Relaxed structures from a DFT study of these cases:
- Fe on Ga's site with added H near the interface of amorphous Al2O3 on amorphous InGaZnO4
- Fe on Ga's site near the interface of amorphous Al2O3 on amorphous InGaZnO4

They can include metastable forms and reference structures, such as a clean host or a free molecule. Learned potentials proposed many of the starting structures, and made any amorphous part.

A periodic cell (Al52FeGa19In20O158Zn20, charge +2, net moment 3 μB), relaxed in r2SCAN:
270
Lattice="11 0 0 0 11 0 0 0 25.6374" pbc="T T T"
O 7.577 9.494 0.222
O 0.271 9.921 0.235
Ga 8.294 3.757 0.316
In 2.575 3.949 0.51
O 5.699 7.192 0.646
Zn 6.951 0.266 0.672
Zn 3.545 0.539 0.664
In 9.412 9.091 1.047
Ga 5.693 5.309 1.076
O 8.983 5.32 1.106
In 3.577 7.518 1.069
O 1.391 7.727 1.132
O 5.854 3.231 1.179
In 10.96 6.143 1.167
O 3.84 5.39 1.331
O 3.099 2.192 1.649
O 9.075 2.647 1.602
Zn 10.977 2.888 1.629
O 3.349 9.823 1.6
O 0.419 0.968 1.743
Zn 1.471 9.657 1.822
O 0.942 4.448 2.178
O 5.841 0.28 2.361
O 9.65 7.546 2.525
O 8.803 10.602 2.465
Ga 5.795 2.113 2.568
O 6.404 5.552 2.863
Zn 8.466 5.811 2.956
Ga 10.376 0.304 3.086
O 4.323 7.702 3.075
Ga 2.852 2.003 3.438
Zn 8.854 2.866 3.496
O 0.412 9.731 3.486
In 4.29 9.879 3.484
O 1.05 6.692 3.678
O 7.155 2.098 3.833
O 4.601 2.68 3.901
Ga 10.757 7.981 3.942
Zn 4.995 4.689 3.953
Ga 1.335 4.857 3.964
In 7.387 10.91 4.113
O 2.938 0.362 4.214
O 9.406 4.524 4.247
Zn 2.872 7.105 4.194
In 6.056 7.313 4.272
O 1.67 3 4.391
O 10.123 1.465 4.496
O 6.037 9.377 4.478
O 3.219 5.19 4.567
O 7.965 6.862 4.956
Zn 1.597 10.171 5.021
O 2.938 8.802 5.09
Ga 5.76 2.415 5.474
O 6.195 4.229 5.529
O 8.79 10.062 5.463
Zn 0.12 2.95 5.649
O 10.701 8.126 5.749
O 6.621 0.889 5.942
O 0.858 4.897 5.896
In 8.343 4.969 5.947
O 5.118 6.809 6.131
In 2.795 4.008 6.332
In 9.792 0.535 6.483
In 8.709 8.213 6.511
O 4.186 2.348 6.612
Zn 0.324 6.536 6.716
O 0.869 10.741 6.741
In 3.86 8.255 6.864
Zn 2.751 0.9 7.033
O 9.75 2.62 7.049
O 1.528 2.517 7.184
Zn 5.73 5.327 7.277
O 4.165 10.359 7.254
O 9.439 6.298 7.366
O 1.754 7.66 7.627
In 6.388 10.78 7.631
O 7.082 8.771 7.702
O 7.48 4.425 7.779
Ga 0.862 9.29 7.906
O 4.002 4.526 8.033
O 8.451 0.401 8.141
In 8.087 2.539 8.52
Ga 4.418 2.602 8.549
O 10.174 9.079 8.643
O 6.094 1.83 8.675
In 0.254 3.041 8.782
Zn 8.621 5.493 9.011
O 4.192 8.239 8.967
O 3.331 1.096 9.079
Ga 3.91 10.17 9.145
O 5.934 5.964 9.34
In 6.314 7.989 9.44
O 2.011 9.718 9.39
O 10.984 1.123 9.554
Zn 2.301 7.589 9.607
O 9.449 3.787 9.666
O 5.715 10.298 9.746
Ga 4.344 5.203 9.807
O 1.669 3.964 10.008
In 9.39 10.931 9.976
Zn 1.677 0.494 10.101
Ga 10.077 7.959 10.147
O 8.437 7.067 10.197
O 4.448 3.399 10.334
O 0.566 6.969 10.439
Zn 6.145 1.107 10.548
O 8.075 1.484 10.597
O 3.286 6.339 10.806
Ga 2.827 3.015 11.174
O 9.846 9.421 11.324
In 1.146 5.337 11.644
O 5.927 8.36 11.57
O 2.166 1.402 11.696
In 9.167 2.847 11.732
Zn 8.076 6.427 12.034
Fe 4.181 7.611 12.007
O 3.487 9.383 11.976
O 5.271 1.168 12.247
O 10.92 3.684 12.293
O 8.123 4.604 12.391
O 2.75 4.215 12.546
O 6.089 7.275 12.56
Zn 5.003 10.337 12.663
O 10.107 1.033 12.793
Ga 0.928 1.282 13.042
Ga 9.9 9.167 13.159
O 8.522 7.874 13.285
Ga 2.263 9.124 13.382
O 3.185 7.325 13.461
O 0.547 8.335 13.493
Ga 5.949 2.089 13.643
O 7.786 2.259 13.733
O 0.465 5.675 13.668
O 5.815 3.907 13.918
Zn 3.968 4.473 13.876
O 1.581 10.794 13.921
Al 7.736 4.132 14.043
Al 0.031 4.024 14.085
O 6.299 10.033 14.105
Ga 6.97 8.298 14.174
O 0.971 2.536 14.34
Al 0.567 7.03 14.714
O 9.523 10.015 14.726
In 9.303 1.128 14.813
O 9.406 3.83 14.871
O 7.449 5.668 15.006
O 3.175 9.253 15.096
O 5.316 1.45 15.315
O 4.093 5.724 15.414
Al 3.646 7.526 15.357
O 5.666 7.583 15.361
O 3.115 3.464 15.739
O 1.96 6.816 15.73
Al 2.016 10.482 15.665
Al 6.178 10.922 15.668
O 10.191 7.288 15.784
Al 5.814 5.723 15.857
Al 1.384 2.538 16.082
O 0.682 4.296 16.072
Al 2.399 5.098 16.142
Al 8.616 6.511 16.114
O 7.795 0.36 16.216
O 8.045 8.293 16.182
Al 9.846 9.044 16.227
O 2.306 1.062 16.297
O 0.548 9.688 16.347
Al 4.608 2.75 16.403
O 10.542 1.905 16.483
Al 9.79 3.584 16.695
O 5.769 4.101 16.725
O 5.515 9.777 16.821
Al 6.444 8.215 17
O 8.908 5.141 17.204
O 8.066 2.817 17.267
O 3.941 7.691 17.34
O 6.686 6.38 17.396
Al 7.266 4.327 17.658
O 2.747 10.213 17.675
Al 7.873 1.162 17.791
O 4.31 1.977 17.93
O 2.514 5.237 17.89
Al 4.184 9.342 17.886
O 1.549 2.615 18.047
Al 1.022 9.621 18.053
Al 2.65 1.098 18.151
Al 2.722 6.903 18.391
O 10.108 9.117 18.374
O 10.317 3.526 18.508
Al 10.877 1.803 18.645
O 1.356 7.991 18.57
O 6.469 0.539 18.655
O 9.317 0.819 18.738
Al 1.147 4.319 18.679
O 6.757 8.505 18.733
O 0.864 0.222 18.811
O 0.111 5.765 18.861
Al 9.455 5.061 19.225
Al 7.205 6.786 19.192
Al 10.693 7.447 19.246
O 8.946 6.862 19.306
O 7.469 4.762 19.358
Al 5.12 1.532 19.489
Al 9.463 10.297 19.615
O 4.551 9.357 19.65
Al 6.374 9.98 19.82
O 3.346 0.909 19.877
O 3.441 6.757 19.988
O 0.447 1.928 20.433
O 1.859 4.262 20.368
O 5.933 6.397 20.366
O 5.993 2.818 20.458
O 7.997 10.184 20.508
Al 0.969 0.207 20.704
Al 6.139 4.632 20.822
Al 4.838 7.775 20.78
O 2.073 9.778 20.832
O 5.564 0.368 20.89
O 9.773 4.735 20.943
O 0.111 7.494 20.972
O 10.458 10.332 21.029
Al 3.757 10.494 20.962
Al 2.938 5.484 21.099
Al 1.277 3.005 21.494
O 6.206 8.793 21.459
O 4.367 4.573 21.649
Al 6.603 1.674 21.833
Al 0.05 5.808 21.822
Al 1.663 8.195 21.772
O 3.607 8.279 22.022
Al 7.593 9.631 22.146
O 1.81 6.305 22.178
O 8.27 2.358 22.253
O 7.189 4.87 22.313
Al 8.878 4.216 22.403
O 0.981 0.482 22.511
O 2.676 2.465 22.508
O 0.414 3.987 22.645
O 3.86 10.953 22.764
Al 4.131 3.37 22.933
Al 10.6 10.245 22.851
O 6.984 0.116 23.009
O 9.064 9.09 22.983
O 5.605 2.407 23.133
O 9.774 5.959 23.086
Al 2.449 0.859 23.305
O 0.764 8.874 23.266
O 5.023 6.458 23.579
Al 4.143 7.928 23.645
Al 6.576 5.776 23.72
Al 5.345 10.848 23.748
Al 9.273 7.477 23.77
Al 8.71 1.739 23.875
O 9.998 0.538 24.176
O 9.311 3.558 24.216
O 7.576 7.184 24.197
Al 0.099 3.942 24.344
O 5.359 9.141 24.254
O 4.056 3.483 24.697
O 2.824 8.063 24.768
O 2.136 0.531 24.963
Al 5.713 2.656 25.027
Al 1.04 8.404 25.007
O 6.69 4.622 25.104
O 5.198 0.822 25.239
O 7.501 1.964 25.178
O 1.002 5.155 25.221
O 10.271 7.669 25.227
Al 6.557 8.241 25.206
O 0.583 2.578 25.345
Al 0.433 0.747 25.501

A periodic cell (Al52FeGa19In20O158Zn20, charge +1, net moment 4 μB), relaxed in r2SCAN:
270
Lattice="11 0 0 0 11 0 0 0 25.6374" pbc="T T T"
O 7.576 9.488 0.227
O 0.277 9.919 0.243
Ga 8.303 3.753 0.311
In 2.579 3.954 0.501
Zn 6.939 0.256 0.683
Zn 3.545 0.546 0.675
O 5.712 7.195 0.665
Ga 5.698 5.308 1.078
O 8.979 5.327 1.097
In 3.585 7.522 1.081
O 1.395 7.723 1.135
In 9.411 9.092 1.054
O 5.848 3.232 1.181
In 10.956 6.146 1.163
O 3.844 5.392 1.328
O 9.081 2.663 1.615
Zn 10.986 2.895 1.634
O 3.341 9.831 1.616
O 0.409 0.972 1.744
O 3.086 2.203 1.655
Zn 1.463 9.646 1.84
O 0.934 4.47 2.184
O 5.832 0.294 2.368
O 9.638 7.546 2.54
O 8.795 10.6 2.479
Ga 5.799 2.126 2.582
O 6.404 5.563 2.871
Zn 8.456 5.81 2.949
Ga 10.368 0.311 3.091
O 4.311 7.711 3.092
Ga 2.845 2.029 3.449
Zn 8.856 2.884 3.511
O 0.398 9.734 3.499
In 4.274 9.893 3.505
O 1.047 6.721 3.704
O 7.157 2.11 3.843
O 4.597 2.698 3.906
Zn 4.992 4.709 3.97
Ga 1.331 4.883 3.972
Ga 10.729 7.986 3.973
In 7.378 10.928 4.136
O 2.919 0.383 4.22
Zn 2.87 7.128 4.242
O 9.377 4.556 4.26
In 6.048 7.332 4.291
O 1.648 3.023 4.387
O 10.113 1.474 4.498
O 6.027 9.395 4.483
O 3.211 5.205 4.575
O 7.938 6.9 5.023
Zn 1.585 10.185 5.037
O 2.941 8.831 5.12
Ga 5.739 2.446 5.498
O 6.183 4.257 5.544
O 8.755 10.081 5.51
Zn 0.117 2.972 5.659
O 10.661 8.143 5.777
O 6.577 0.905 5.949
O 0.85 4.931 5.908
In 8.324 4.997 5.975
O 5.07 6.839 6.131
In 2.783 4.064 6.367
In 9.774 0.565 6.501
O 4.159 2.397 6.618
In 8.674 8.245 6.598
O 0.837 10.764 6.744
Zn 0.305 6.563 6.752
In 3.855 8.293 6.918
Zn 2.74 0.943 7.037
O 9.717 2.662 7.03
O 1.504 2.551 7.185
Zn 5.718 5.414 7.321
O 4.146 10.405 7.268
O 9.425 6.314 7.406
O 1.739 7.699 7.646
In 6.375 10.812 7.66
O 7.441 4.46 7.807
O 7.049 8.805 7.816
Ga 0.816 9.313 7.914
O 3.997 4.572 8.063
O 8.436 0.432 8.156
In 8.083 2.571 8.529
Ga 4.401 2.668 8.562
O 10.123 9.072 8.647
O 6.077 1.886 8.661
In 0.24 3.08 8.795
Zn 8.565 5.524 9.043
O 4.175 8.327 9.021
O 3.31 1.155 9.075
Ga 3.874 10.235 9.16
O 5.89 6.098 9.322
O 1.961 9.779 9.382
O 10.937 1.139 9.509
In 6.277 8.132 9.649
O 9.44 3.82 9.664
Zn 2.25 7.682 9.659
O 5.674 10.391 9.791
Ga 4.36 5.267 9.864
O 1.688 3.953 10.008
In 9.364 10.942 10.01
Zn 1.639 0.566 10.075
O 8.327 7.074 10.233
Ga 9.99 7.926 10.152
O 4.464 3.449 10.354
O 0.498 6.957 10.416
Zn 6.119 1.241 10.554
O 8.059 1.514 10.587
O 3.224 6.408 10.776
Ga 2.848 3.035 11.223
O 9.762 9.384 11.324
In 1.14 5.33 11.626
O 2.176 1.404 11.683
In 9.177 2.837 11.746
O 5.945 8.509 11.909
O 3.462 9.207 11.873
Zn 7.668 6.326 12.003
Fe 4.337 7.481 12.052
O 5.197 1.214 12.217
O 10.955 3.643 12.273
O 5.43 6.147 12.343
O 8.104 4.548 12.387
Zn 5.037 10.322 12.385
O 2.777 4.25 12.572
O 10.111 1.022 12.743
Ga 0.93 1.247 13.022
Ga 9.816 8.999 13.136
O 8.333 7.782 13.234
Ga 2.273 9.081 13.32
O 0.549 8.27 13.429
Zn 4.306 4.873 13.452
O 3.266 7.272 13.481
O 0.482 5.627 13.638
Ga 5.919 2.036 13.663
O 7.775 2.179 13.713
Ga 6.709 8.414 13.795
O 1.583 10.741 13.871
O 5.861 3.842 13.988
Al 7.742 4.061 14.047
Al 0.06 3.977 14.078
O 6.249 10.17 14.051
O 0.976 2.476 14.335
Al 0.608 6.977 14.674
O 9.517 9.95 14.652
In 9.309 1.083 14.783
O 9.422 3.75 14.838
O 7.484 5.587 15.02
O 3.138 9.197 15.057
O 5.729 7.602 15.223
O 5.314 1.444 15.347
O 4.135 5.689 15.364
Al 3.667 7.489 15.355
Al 1.991 10.433 15.627
O 1.985 6.764 15.703
O 10.209 7.247 15.68
Al 6.182 10.926 15.656
O 3.08 3.398 15.816
Al 5.845 5.68 15.811
O 0.671 4.262 16.04
Al 1.418 2.509 16.075
Al 2.455 5.041 16.081
Al 8.631 6.502 16.077
Al 9.845 8.991 16.149
O 7.816 0.324 16.205
O 2.275 0.994 16.293
O 8.169 8.264 16.34
O 0.523 9.656 16.346
Al 4.604 2.754 16.399
O 10.546 1.864 16.484
Al 9.815 3.559 16.669
O 5.766 4.089 16.752
O 5.528 9.748 16.782
Al 6.511 8.22 16.933
O 8.082 2.794 17.249
O 8.928 5.129 17.188
O 3.957 7.662 17.296
O 6.667 6.389 17.35
Al 7.285 4.305 17.628
O 2.759 10.163 17.679
Al 7.896 1.138 17.774
O 2.515 5.213 17.849
O 4.313 1.937 17.92
Al 4.211 9.306 17.865
O 1.553 2.582 18.046
Al 2.653 1.057 18.136
Al 1.02 9.589 18.056
Al 2.736 6.871 18.349
O 10.329 3.511 18.494
O 10.171 9.095 18.466
O 6.485 0.52 18.645
Al 10.89 1.781 18.62
Al 1.159 4.299 18.65
O 1.378 7.954 18.557
O 9.327 0.799 18.742
O 6.733 8.495 18.711
O 0.883 0.2 18.813
O 0.123 5.747 18.878
Al 7.204 6.781 19.145
Al 9.462 5.048 19.205
O 7.469 4.746 19.33
O 8.946 6.841 19.304
Al 10.7 7.437 19.25
Al 5.127 1.514 19.471
O 4.555 9.343 19.644
Al 9.482 10.283 19.631
Al 6.385 9.964 19.8
O 3.348 0.891 19.879
O 3.459 6.737 19.955
O 1.878 4.241 20.349
O 5.951 6.389 20.349
O 0.452 1.913 20.43
O 5.995 2.805 20.454
O 8.003 10.159 20.505
Al 0.979 0.198 20.704
Al 6.155 4.625 20.795
Al 4.847 7.762 20.755
O 2.078 9.762 20.846
O 5.574 0.354 20.882
O 9.769 4.72 20.936
O 0.11 7.486 20.982
Al 3.764 10.481 20.95
Al 2.949 5.472 21.07
O 10.458 10.345 21.056
Al 1.291 2.993 21.477
O 6.205 8.779 21.465
O 4.38 4.574 21.643
Al 6.602 1.663 21.823
Al 0.052 5.793 21.804
Al 1.666 8.177 21.768
O 3.614 8.24 22.015
Al 7.596 9.617 22.14
O 1.818 6.283 22.157
O 8.27 2.345 22.252
O 7.193 4.858 22.305
Al 8.88 4.198 22.39
O 0.995 0.474 22.521
O 2.689 2.459 22.503
O 0.423 3.971 22.634
O 3.869 10.937 22.762
Al 4.141 3.369 22.923
Al 10.61 10.241 22.858
O 6.992 0.105 23.01
O 9.067 9.082 22.991
O 5.611 2.398 23.132
O 9.79 5.947 23.088
Al 2.464 0.854 23.304
O 0.77 8.861 23.272
O 5.032 6.443 23.615
Al 4.15 7.913 23.642
Al 6.586 5.763 23.714
Al 5.352 10.836 23.747
Al 9.284 7.467 23.767
Al 8.707 1.725 23.874
O 10.003 0.534 24.184
O 9.315 3.547 24.212
O 7.586 7.17 24.199
Al 0.103 3.939 24.332
O 5.365 9.13 24.255
O 4.061 3.479 24.692
O 2.835 8.061 24.775
O 2.144 0.535 24.966
Al 5.716 2.65 25.026
Al 1.049 8.402 25.012
O 6.698 4.612 25.103
O 5.199 0.814 25.239
O 7.505 1.957 25.185
O 1.002 5.152 25.216
O 10.273 7.668 25.233
Al 6.563 8.227 25.204
O 0.586 2.581 25.348
Al 0.439 0.749 25.502

A periodic cell (Al52FeGa19In20O158Zn20, charge +2, net moment 3 μB), relaxed in r2SCAN:
270
Lattice="11 0 0 0 11 0 0 0 25.6374" pbc="T T T"
O 7.577 9.495 0.23
O 0.275 9.925 0.245
Ga 8.307 3.762 0.313
In 2.584 3.96 0.506
Zn 6.947 0.266 0.684
Zn 3.544 0.551 0.671
O 5.705 7.2 0.662
Ga 5.701 5.315 1.081
O 8.979 5.335 1.103
In 3.581 7.525 1.087
O 1.394 7.729 1.145
In 9.411 9.095 1.057
O 5.853 3.24 1.183
In 10.956 6.15 1.164
O 3.847 5.394 1.346
O 9.088 2.669 1.615
Zn 10.993 2.904 1.634
O 3.339 9.84 1.621
O 0.417 0.979 1.746
O 3.092 2.207 1.658
Zn 1.461 9.655 1.84
O 0.937 4.479 2.194
O 5.835 0.3 2.375
O 9.639 7.555 2.548
O 8.791 10.612 2.475
Ga 5.791 2.134 2.581
O 6.401 5.573 2.877
Zn 8.456 5.822 2.953
Ga 10.363 0.324 3.084
O 4.303 7.72 3.101
Ga 2.843 2.036 3.45
Zn 8.848 2.897 3.504
O 0.395 9.746 3.502
In 4.277 9.903 3.504
O 1.04 6.725 3.731
O 7.15 2.124 3.846
O 4.593 2.71 3.909
Zn 4.976 4.719 3.959
Ga 1.335 4.886 3.982
Ga 10.73 8 3.978
In 7.369 10.936 4.125
O 2.938 0.398 4.239
Zn 2.861 7.141 4.248
O 9.368 4.56 4.272
In 6.039 7.338 4.293
O 1.652 3.028 4.396
O 10.109 1.486 4.496
O 6.021 9.403 4.5
O 3.207 5.216 4.601
O 7.93 6.903 5.018
Zn 1.589 10.209 5.019
O 2.934 8.844 5.134
Ga 5.735 2.454 5.492
O 6.165 4.269 5.549
O 8.745 10.084 5.499
Zn 0.115 2.975 5.657
O 10.659 8.156 5.79
O 0.846 4.921 5.925
O 6.587 0.923 5.956
In 8.293 4.997 5.971
O 5.078 6.842 6.148
In 2.785 4.065 6.391
In 9.76 0.574 6.477
O 4.165 2.395 6.638
In 8.659 8.247 6.574
Zn 0.281 6.551 6.738
O 0.837 10.784 6.729
In 3.845 8.281 6.92
Zn 2.749 0.94 7.039
O 9.718 2.663 7.044
O 1.511 2.547 7.199
Zn 5.683 5.388 7.321
O 4.173 10.386 7.302
O 9.398 6.318 7.408
O 1.725 7.689 7.637
In 6.363 10.806 7.644
O 7.421 4.44 7.812
O 7.052 8.811 7.817
Ga 0.806 9.309 7.855
O 8.421 0.436 8.138
O 3.994 4.553 8.122
In 8.057 2.56 8.534
Ga 4.392 2.653 8.588
O 10.119 9.097 8.62
O 6.054 1.836 8.704
In 0.206 3.079 8.771
Zn 8.549 5.514 9.033
O 4.151 8.289 9.039
O 3.315 1.125 9.092
Ga 3.871 10.203 9.187
O 5.891 6.087 9.314
O 1.941 9.77 9.354
O 10.922 1.163 9.547
Zn 2.199 7.701 9.637
In 6.268 8.102 9.613
O 9.413 3.817 9.683
O 5.674 10.293 9.877
O 1.639 3.959 10.01
Ga 4.409 5.24 9.961
In 9.357 10.935 9.968
Zn 1.627 0.559 10.054
Ga 10 7.962 10.113
O 8.348 7.092 10.233
O 4.43 3.419 10.404
O 0.465 6.944 10.393
Zn 6.111 1.175 10.58
O 8.044 1.484 10.59
O 3.139 6.418 10.78
Ga 2.785 3.041 11.223
O 9.78 9.404 11.306
In 1.025 5.299 11.6
O 2.155 1.397 11.677
In 9.158 2.785 11.754
O 3.418 9.141 11.838
Fe 4.242 7.334 11.99
O 5.176 5.924 12.071
Zn 8.114 6.359 12.058
O 5.804 8.325 12.142
O 5.19 1.131 12.24
O 10.936 3.58 12.294
O 8.136 4.557 12.396
Zn 5.017 10.235 12.421
O 2.686 4.263 12.583
O 10.1 0.958 12.768
Ga 0.911 1.261 13.016
Ga 9.858 9.127 13.135
O 8.393 7.862 13.244
Ga 2.247 9.148 13.276
O 3.313 7.201 13.406
O 0.563 8.299 13.396
Zn 4.238 4.741 13.504
Ga 5.931 1.994 13.65
O 0.31 5.657 13.582
O 7.784 2.18 13.685
O 5.858 3.817 13.949
Ga 6.744 8.401 13.863
O 1.603 10.775 13.882
Al 7.733 4.058 14.046
Al 0.04 3.98 14.098
O 6.293 10.166 14.069
O 0.955 2.472 14.341
Al 0.569 6.992 14.624
O 9.55 9.97 14.705
In 9.319 1.096 14.81
O 9.4 3.726 14.86
O 7.487 5.611 14.995
O 3.162 9.175 14.977
O 5.727 7.597 15.249
O 5.33 1.441 15.347
O 4.159 5.694 15.341
Al 3.711 7.502 15.382
O 2.016 6.753 15.549
Al 2.042 10.433 15.633
O 10.234 7.253 15.711
Al 6.202 10.927 15.67
O 3.103 3.412 15.779
Al 5.862 5.694 15.826
O 0.689 4.287 15.982
Al 1.426 2.518 16.068
Al 2.454 5.048 16.051
Al 8.649 6.503 16.074
O 7.827 0.339 16.22
Al 9.875 8.996 16.206
O 2.3 1.01 16.283
O 8.173 8.262 16.318
O 0.576 9.641 16.328
Al 4.618 2.756 16.391
O 10.56 1.878 16.503
Al 9.791 3.551 16.688
O 5.785 4.093 16.73
O 5.538 9.738 16.782
Al 6.538 8.225 16.955
O 8.921 5.13 17.181
O 8.082 2.797 17.274
O 3.933 7.669 17.285
O 6.668 6.392 17.361
Al 7.284 4.31 17.645
O 2.787 10.166 17.633
Al 7.898 1.14 17.795
O 2.499 5.244 17.812
O 4.327 1.959 17.918
Al 4.23 9.307 17.879
O 1.569 2.606 18.025
Al 1.05 9.6 18.04
Al 2.669 1.074 18.127
Al 2.74 6.877 18.373
O 10.166 9.107 18.406
O 10.341 3.524 18.49
O 6.484 0.515 18.645
Al 10.904 1.788 18.609
O 1.385 7.967 18.552
O 9.342 0.802 18.742
Al 1.167 4.311 18.652
O 6.747 8.498 18.72
O 0.911 0.21 18.79
O 0.13 5.758 18.865
Al 9.472 5.058 19.212
Al 7.213 6.781 19.164
Al 10.709 7.444 19.242
O 7.479 4.761 19.339
O 8.957 6.854 19.295
Al 5.135 1.521 19.474
O 4.561 9.339 19.647
Al 9.486 10.281 19.619
Al 6.39 9.967 19.816
O 3.362 0.889 19.862
O 3.469 6.734 19.962
O 1.888 4.251 20.342
O 0.471 1.919 20.411
O 5.956 6.393 20.36
O 6.005 2.81 20.452
O 8.014 10.165 20.505
Al 0.991 0.202 20.692
Al 6.156 4.628 20.811
Al 4.856 7.764 20.775
O 2.09 9.768 20.834
O 5.579 0.359 20.883
O 9.779 4.73 20.937
O 0.121 7.495 20.971
O 10.477 10.334 21.032
Al 3.773 10.488 20.954
Al 2.954 5.475 21.085
Al 1.294 2.999 21.474
O 6.214 8.789 21.462
O 4.385 4.574 21.648
Al 6.61 1.67 21.829
Al 0.057 5.805 21.811
Al 1.672 8.188 21.771
O 3.617 8.249 22.02
Al 7.605 9.627 22.145
O 1.821 6.293 22.16
O 8.277 2.353 22.253
O 7.2 4.865 22.31
Al 8.887 4.208 22.395
O 0.999 0.482 22.505
O 2.692 2.464 22.498
O 0.429 3.978 22.632
Al 10.617 10.248 22.848
O 3.873 10.946 22.761
Al 4.144 3.37 22.929
O 6.995 0.112 23.01
O 9.078 9.09 22.986
O 5.615 2.404 23.134
O 9.792 5.959 23.086
Al 2.463 0.859 23.301
O 0.777 8.871 23.27
O 5.035 6.453 23.601
Al 4.15 7.92 23.65
Al 6.589 5.772 23.718
Al 9.286 7.476 23.77
Al 5.355 10.845 23.751
Al 8.716 1.736 23.876
O 10.012 0.542 24.176
O 9.322 3.557 24.213
O 7.587 7.182 24.201
Al 0.112 3.943 24.333
O 5.365 9.138 24.256
O 4.064 3.485 24.696
O 2.833 8.063 24.78
O 2.144 0.535 24.961
Al 5.722 2.658 25.029
Al 1.048 8.409 25.015
O 6.701 4.621 25.107
O 5.204 0.822 25.244
O 7.511 1.966 25.186
O 1.007 5.157 25.22
O 10.276 7.674 25.234
Al 6.563 8.237 25.209
O 0.592 2.585 25.35
Al 0.441 0.753 25.502
